Relaxed structures: NaPbLaBr6

In NaPbLaBr6, every Pb atom was replaced by Ca or Ba. Each began in the structure of NaPbLaBr6, and the atoms and the lattice relaxed within its symmetry.

NaPbLaBr6 (P3), relaxed in PBEsol (GPAW):
{"group": "P3", "cell": {"a": 7.975, "c": 4.577}, "sites": [["Br", "3d", 0.076, 0.697, 0.7433], ["Br", "3d", 0.389, 0.091, 0.2466], ["La", "1c", "2/3", "1/3", 0.7483], ["Na", "1a", 0, 0, 0.9997], ["Pb", "1b", "1/3", "2/3", 0.2261]]}

NaPbLaBr6 (P3), relaxed in mBEEF (VASP):
{"group": "P3", "cell": {"a": 8.029, "c": 4.886}, "sites": [["Br", "3d", 0.0672, 0.7011, 0.7473], ["Br", "3d", 0.3914, 0.0887, 0.2479], ["La", "1c", "2/3", "1/3", 0.7613], ["Na", "1a", 0, 0, 0.0524], ["Pb", "1b", "1/3", "2/3", 0.1443]]}

NaPbLaBr6 (P3), relaxed in B3LYP (VASP):
{"group": "P3", "cell": {"a": 8.2, "c": 4.832}, "sites": [["Br", "3d", 0.0696, 0.6981, 0.7489], ["Br", "3d", 0.3929, 0.0915, 0.2503], ["La", "1c", "2/3", "1/3", 0.7574], ["Na", "1a", 0, 0, 0.0271], ["Pb", "1b", "1/3", "2/3", 0.1615]]}

NaPbLaBr6 (P3), relaxed in AM05 (SIESTA):
{"group": "P3", "cell": {"a": 8.053, "c": 4.638}, "sites": [["Br", "3d", 0.0756, 0.6958, 0.743], ["Br", "3d", 0.3899, 0.0921, 0.2462], ["La", "1c", "2/3", "1/3", 0.7495], ["Na", "1a", 0, 0, 0.9995], ["Pb", "1b", "1/3", "2/3", 0.2269]]}

NaCaLaBr6 (P3), relaxed in PBEsol (GPAW):
{"group": "P3", "cell": {"a": 7.931, "c": 4.493}, "sites": [["Br", "3d", 0.0837, 0.6943, 0.7462], ["Br", "3d", 0.3842, 0.0872, 0.2483], ["Ca", "1b", "1/3", "2/3", 0.2435], ["La", "1c", "2/3", "1/3", 0.7493], ["Na", "1a", 0, 0, 0.9671]]}

NaCaLaBr6 (P3), relaxed in mBEEF (VASP):
{"group": "P3", "cell": {"a": 8.074, "c": 4.605}, "sites": [["Br", "3d", 0.0824, 0.6942, 0.7556], ["Br", "3d", 0.3848, 0.0886, 0.2548], ["Ca", "1b", "1/3", "2/3", 0.2506], ["La", "1c", "2/3", "1/3", 0.7591], ["Na", "1a", 0, 0, 0.9028]]}

NaCaLaBr6 (P3), relaxed in AM05 (SIESTA):
{"group": "P3", "cell": {"a": 8.004, "c": 4.54}, "sites": [["Br", "3d", 0.0841, 0.6937, 0.7463], ["Br", "3d", 0.3851, 0.0877, 0.2485], ["Ca", "1b", "1/3", "2/3", 0.2416], ["La", "1c", "2/3", "1/3", 0.7504], ["Na", "1a", 0, 0, 0.9673]]}

NaBaLaBr6 (P3), relaxed in PBEsol (GPAW):
{"group": "P3", "cell": {"a": 8.086, "c": 4.711}, "sites": [["Ba", "1b", "1/3", "2/3", 0.2404], ["Br", "3d", 0.0649, 0.6981, 0.7406], ["Br", "3d", 0.3954, 0.0978, 0.2407], ["La", "1c", "2/3", "1/3", 0.7429], ["Na", "1a", 0, 0, 0.0164]]}

NaBaLaBr6 (P3), relaxed in mBEEF (VASP):
{"group": "P3", "cell": {"a": 8.174, "c": 4.918}, "sites": [["Ba", "1b", "1/3", "2/3", 0.2441], ["Br", "3d", 0.0617, 0.6944, 0.7451], ["Br", "3d", 0.3915, 0.0971, 0.2412], ["La", "1c", "2/3", "1/3", 0.7579], ["Na", "1a", 0, 0, 0.9827]]}

NaBaLaBr6 (P3), relaxed in B3LYP (VASP):
{"group": "P3", "cell": {"a": 8.302, "c": 4.908}, "sites": [["Ba", "1b", "1/3", "2/3", 0.2437], ["Br", "3d", 0.0624, 0.6936, 0.7442], ["Br", "3d", 0.3947, 0.0975, 0.2407], ["La", "1c", "2/3", "1/3", 0.748], ["Na", "1a", 0, 0, 0.9972]]}

NaBaLaBr6 (P3), relaxed in AM05 (SIESTA):
{"group": "P3", "cell": {"a": 8.153, "c": 4.775}, "sites": [["Ba", "1b", "1/3", "2/3", 0.2399], ["Br", "3d", 0.0653, 0.6958, 0.741], ["Br", "3d", 0.3954, 0.0984, 0.2409], ["La", "1c", "2/3", "1/3", 0.7449], ["Na", "1a", 0, 0, 0.013]]}

NaCaLaBr6 (P3), held on the lattice of NaPbLaBr6, relaxed in PBEsol (GPAW):
{"group": "P3", "cell": {"a": 7.975, "c": 4.577}, "sites": [["Br", "3d", 0.0826, 0.6928, 0.7463], ["Br", "3d", 0.3872, 0.0879, 0.2471], ["Ca", "1b", "1/3", "2/3", 0.2423], ["La", "1c", "2/3", "1/3", 0.7485], ["Na", "1a", 0, 0, 0.9726]]}

NaCaLaBr6 (P3), held on the lattice of NaPbLaBr6, relaxed in r2SCAN (GPAW):
{"group": "P3", "cell": {"a": 8.065, "c": 4.675}, "sites": [["Br", "3d", 0.0819, 0.6938, 0.7461], ["Br", "3d", 0.3873, 0.0871, 0.2455], ["Ca", "1b", "1/3", "2/3", 0.2413], ["La", "1c", "2/3", "1/3", 0.7475], ["Na", "1a", 0, 0, 0.9801]]}

NaCaLaBr6 (P3), held on the lattice of NaPbLaBr6, relaxed in mBEEF (VASP):
{"group": "P3", "cell": {"a": 8.029, "c": 4.886}, "sites": [["Br", "3d", 0.0739, 0.6925, 0.7457], ["Br", "3d", 0.3878, 0.0821, 0.2425], ["Ca", "1b", "1/3", "2/3", 0.2274], ["La", "1c", "2/3", "1/3", 0.7521], ["Na", "1a", 0, 0, 0.9997]]}

NaCaLaBr6 (P3), held on the lattice of NaPbLaBr6, relaxed in HSE06 (VASP):
{"group": "P3", "cell": {"a": 8.074, "c": 4.675}, "sites": [["Br", "3d", 0.0805, 0.692, 0.7465], ["Br", "3d", 0.3897, 0.0886, 0.2452], ["Ca", "1b", "1/3", "2/3", 0.2407], ["La", "1c", "2/3", "1/3", 0.7475], ["Na", "1a", 0, 0, 0.9801]]}

NaCaLaBr6 (P3), held on the lattice of NaPbLaBr6, relaxed in AM05 (SIESTA):
{"group": "P3", "cell": {"a": 8.053, "c": 4.637}, "sites": [["Br", "3d", 0.0827, 0.6919, 0.7461], ["Br", "3d", 0.3885, 0.0884, 0.2467], ["Ca", "1b", "1/3", "2/3", 0.2394], ["La", "1c", "2/3", "1/3", 0.7497], ["Na", "1a", 0, 0, 0.9762]]}
